Relaxed structures: Fd-3m MgAl2O4(111) on C2/c Ta2O5(100)

2 cells of MgAl2O4(111) on 2 of Ta2O5(100), with [1-10] along [001]; the film is strained by −2.0% and −3.3% in the plane and +1.3% along its normal. The learned potential PET-MAD placed the film on the substrate, for up to three pairs of terminations. DFT then relaxed up to 6 Å on each side of the interface, with the rest of the substrate held and the rest of the film rigid, and the same atoms of each slab alone.

The strained slab of Fd-3m MgAl2O4(111) alone (32 Al, 16 Mg and 64 O atoms), relaxed in r2SCAN+rVV10:
112
Lattice="0 5.5109 0 -9.6756 0 0 0 0 32" pbc="T T F"
Al -6.591 1.483 6.846
Mg -0.245 1.482 7.146
Mg -4.8 4.238 7.184
O -5.851 0.185 7.636
O -8.091 1.482 7.634
O -5.851 2.78 7.636
O -0.96 0.023 7.905
O -3.383 1.482 7.92
O -0.96 2.942 7.905
O -8.175 4.238 7.935
O -3.196 4.238 7.913
Al -0.159 4.238 8.85
Al -7.448 0.038 8.939
Al -2.512 0.098 8.852
Al -7.448 2.927 8.939
Al -2.512 2.867 8.851
Al -4.849 1.482 8.953
O -6.574 1.483 9.725
O -1.715 4.238 9.921
O -6.706 4.238 10.028
O -4.113 0.241 10.054
O -1.952 1.482 10.062
O -4.113 2.724 10.053
O -8.883 2.979 10.064
O -8.883 5.497 10.063
Mg -0.19 1.483 10.73
Mg -4.945 4.238 10.768
Al -3.356 1.483 11.284
Al -8.225 4.239 11.308
Mg -6.588 1.483 11.773
Mg -1.755 4.239 11.819
O -2.656 0.24 12.527
O -4.821 1.485 12.519
O -2.658 2.727 12.526
O -7.494 2.995 12.527
O -9.659 4.24 12.519
O -7.495 5.482 12.526
O -0.159 1.484 12.664
O -4.996 4.239 12.664
Al -9.021 0.106 13.643
Al -4.185 0.107 13.642
Al -1.765 1.483 13.643
Al -9.023 2.862 13.642
Al -4.183 2.862 13.643
Al -6.603 4.239 13.643
O -3.371 1.483 14.622
O -8.209 4.239 14.622
O -0.871 0.24 14.761
O -8.385 1.484 14.766
O -0.873 2.728 14.759
O -5.709 2.995 14.761
O -3.547 4.239 14.766
O -5.711 5.483 14.759
Mg -6.613 1.484 15.457
Mg -1.775 4.239 15.457
Al -0.152 1.484 16
Al -4.99 4.24 16
Mg -3.368 1.484 16.544
Mg -8.206 4.239 16.544
O -9.106 0.24 17.242
O -1.596 1.485 17.234
O -9.108 2.727 17.241
O -4.269 2.995 17.242
O -6.434 4.24 17.234
O -4.27 5.482 17.241
O -6.609 1.484 17.379
O -1.771 4.239 17.379
Al -5.796 0.106 18.358
Al -0.96 0.107 18.357
Al -8.215 1.483 18.358
Al -5.797 2.862 18.357
Al -0.958 2.862 18.358
Al -3.377 4.239 18.358
O -0.146 1.483 19.337
O -4.984 4.239 19.337
O -7.322 0.24 19.476
O -5.16 1.484 19.481
O -7.324 2.728 19.474
O -2.484 2.995 19.476
O -0.322 4.239 19.481
O -2.486 5.483 19.474
Mg -3.387 1.483 20.207
Mg -8.229 4.239 20.256
Al -6.598 1.485 20.714
Al -1.783 4.239 20.734
Mg -0.201 1.483 21.247
Mg -4.955 4.241 21.296
O -5.947 0.226 21.925
O -5.948 2.745 21.922
O -1.028 3.003 21.925
O -3.189 4.238 21.919
O -1.028 5.474 21.925
O -8.111 1.485 21.958
O -3.438 1.482 22.084
O -8.247 4.242 22.255
Al -7.38 0.168 23.069
Al -7.379 2.804 23.066
Al -0.292 4.238 23.05
Al -2.646 0.109 23.159
Al -4.98 1.483 23.182
Al -2.646 2.856 23.16
O -1.92 1.482 24.05
O -4.186 0.18 24.088
O -6.649 1.486 24.053
O -4.185 2.785 24.089
O -1.769 4.238 24.058
O -8.975 2.953 24.343
O -8.972 0.017 24.354
O -6.75 4.239 24.355
Mg -0.336 1.485 24.822
Mg -4.917 4.237 24.824
Al -8.24 4.236 25.2
